Relaxed structures: GaSb/Al0.9375Ga0.0625As0.4375Sb0.5625 on Al0.9375Ga0.0625As0.4375Sb0.5625(001)

Each layer is strained to the substrate's lattice, and an alloy is one quasirandom cell.

Bulk GaSb, strained in its (001) plane (GaSb), relaxed in r2SCAN+rVV10:
{"group": "I-4m2", "cell": {"a": 4.203, "c": 6.252}, "sites": [["Ga", "2a", 0, 0, 0], ["Sb", "2d", 0, 0.5, 0.75]]}

Bulk Al0.9375Ga0.0625As0.4375Sb0.5625, strained in its (001) plane (15 Al, 7 As, 1 Ga and 9 Sb atoms), relaxed in r2SCAN+rVV10:
32
Lattice="8.4061 0 0 0 8.4061 0 0 0 11.8695" pbc="T T T"
Al 0.02 4.204 0.552
Al 0.004 0.014 0.736
Al 4.185 4.071 0.654
Al 4.199 0.105 0.837
As 2.068 0.046 2.155
As 6.339 0.045 2.153
Sb 2.066 4.171 2.183
Sb 6.339 4.176 2.175
Al 2.096 6.424 3.564
Al 6.309 6.44 3.588
Al 1.989 1.993 3.68
Al 6.421 1.98 3.7
As 0.019 2.033 5.161
Sb 4.189 2.05 5.164
Sb 0.015 6.35 5.17
Sb 4.186 6.369 5.164
Al 0.006 4.075 6.562
Al 0.099 0.107 6.707
Al 4.203 4.208 6.679
Al 4.085 0.008 6.826
As 2.053 0.043 8.233
Sb 6.334 0.032 8.207
Sb 2.064 4.177 8.22
Sb 6.347 4.162 8.219
Ga 1.996 6.411 9.65
Al 6.434 6.322 9.736
Al 2.089 1.995 9.759
Al 6.308 2.072 9.844
As 4.18 2.031 11.152
As 0.017 2.054 11.161
Sb 4.185 6.344 11.154
As 0.029 6.361 11.167

A superlattice of the two layers (23 Al, 10 As, 25 Ga and 38 Sb atoms), relaxed in r2SCAN:
96
Lattice="8.4061 0 0 0 8.4061 0 0 0 36.5758" pbc="T T T"
Ga 8.403 4.109 0.702
Ga 8.398 0.083 0.785
Ga 4.204 4.198 0.77
Ga 4.21 0.012 0.864
Sb 2.084 4.183 2.308
Sb 6.32 4.183 2.314
Sb 2.081 0.02 2.367
Sb 6.324 0.02 2.38
Ga 2.101 2.116 3.922
Ga 6.304 2.118 3.928
Ga 2.076 6.292 3.879
Ga 6.329 6.289 3.885
Sb 4.201 6.296 5.427
Sb 0.001 2.111 5.482
Sb 4.201 2.11 5.48
Sb 0.001 6.296 5.473
Ga 0 4.205 7.042
Ga 4.202 4.218 7.025
Ga 0 8.404 7.029
Ga 4.203 8.392 7.015
Sb 2.105 4.207 8.59
Sb 6.301 4.207 8.591
Sb 2.105 8.402 8.589
Sb 6.301 8.402 8.59
Ga 2.103 2.105 10.149
Ga 6.303 2.104 10.152
Ga 2.102 6.301 10.154
Ga 6.304 6.301 10.156
Sb 0.002 2.109 11.717
Sb 4.202 2.111 11.713
Sb 0.002 6.293 11.713
Sb 4.202 6.295 11.714
Ga 4.2 0 13.252
Ga 0.002 4.206 13.299
Ga 4.202 4.204 13.294
Ga 0.004 8.399 13.259
Sb 2.106 8.401 14.815
Sb 6.301 8.4 14.801
Sb 2.106 4.208 14.869
Sb 6.301 4.208 14.863
Ga 2.102 2.075 16.394
Ga 6.306 2.07 16.379
Ga 2.116 6.331 16.414
Ga 6.292 6.336 16.402
Sb 4.211 2.053 17.947
Sb 8.4 2.058 17.944
Sb 4.211 6.349 18
Sb 8.401 6.357 17.95
Al 8.387 4.206 19.437
Al 4.221 4.175 19.476
Al 4.208 0.028 19.647
Al 8.405 0.006 19.616
As 2.086 0.028 20.995
As 6.324 0.03 21.008
Sb 2.084 4.183 20.998
Sb 6.322 4.186 21.064
Al 2.095 6.416 22.414
Al 2.014 1.997 22.499
Al 6.401 1.971 22.548
Al 6.312 6.446 22.465
As 0.028 2.029 23.974
Sb 4.185 2.048 24.019
Sb 0.023 6.346 24.024
Sb 4.18 6.37 24.018
Al 0.009 4.062 25.394
Al 0.103 0.113 25.539
Al 4.204 4.209 25.525
Al 4.08 0.007 25.674
Sb 6.337 0.035 27.043
As 2.049 0.047 27.069
Sb 2.062 4.175 27.054
Sb 6.352 4.161 27.054
Ga 1.994 6.413 28.479
Al 2.088 1.995 28.59
Al 6.436 6.323 28.569
Al 6.309 2.074 28.679
As 4.176 2.028 29.979
As 0.021 2.053 29.99
Sb 4.181 6.343 29.983
As 0.032 6.363 29.995
Al 0.032 4.204 31.243
Al 4.168 4.067 31.346
Al 0.006 0.015 31.433
Al 4.196 0.106 31.535
As 6.34 0.049 32.844
Sb 6.339 4.174 32.831
As 2.065 0.05 32.859
Sb 2.063 4.17 32.898
Al 6.306 6.422 34.244
Al 2.098 6.434 34.269
Al 1.973 1.988 34.399
Al 6.43 2.002 34.37
Sb 4.209 2.061 35.83
Sb 8.398 6.34 35.837
Sb 4.209 6.352 35.839
As 8.397 2.053 35.869
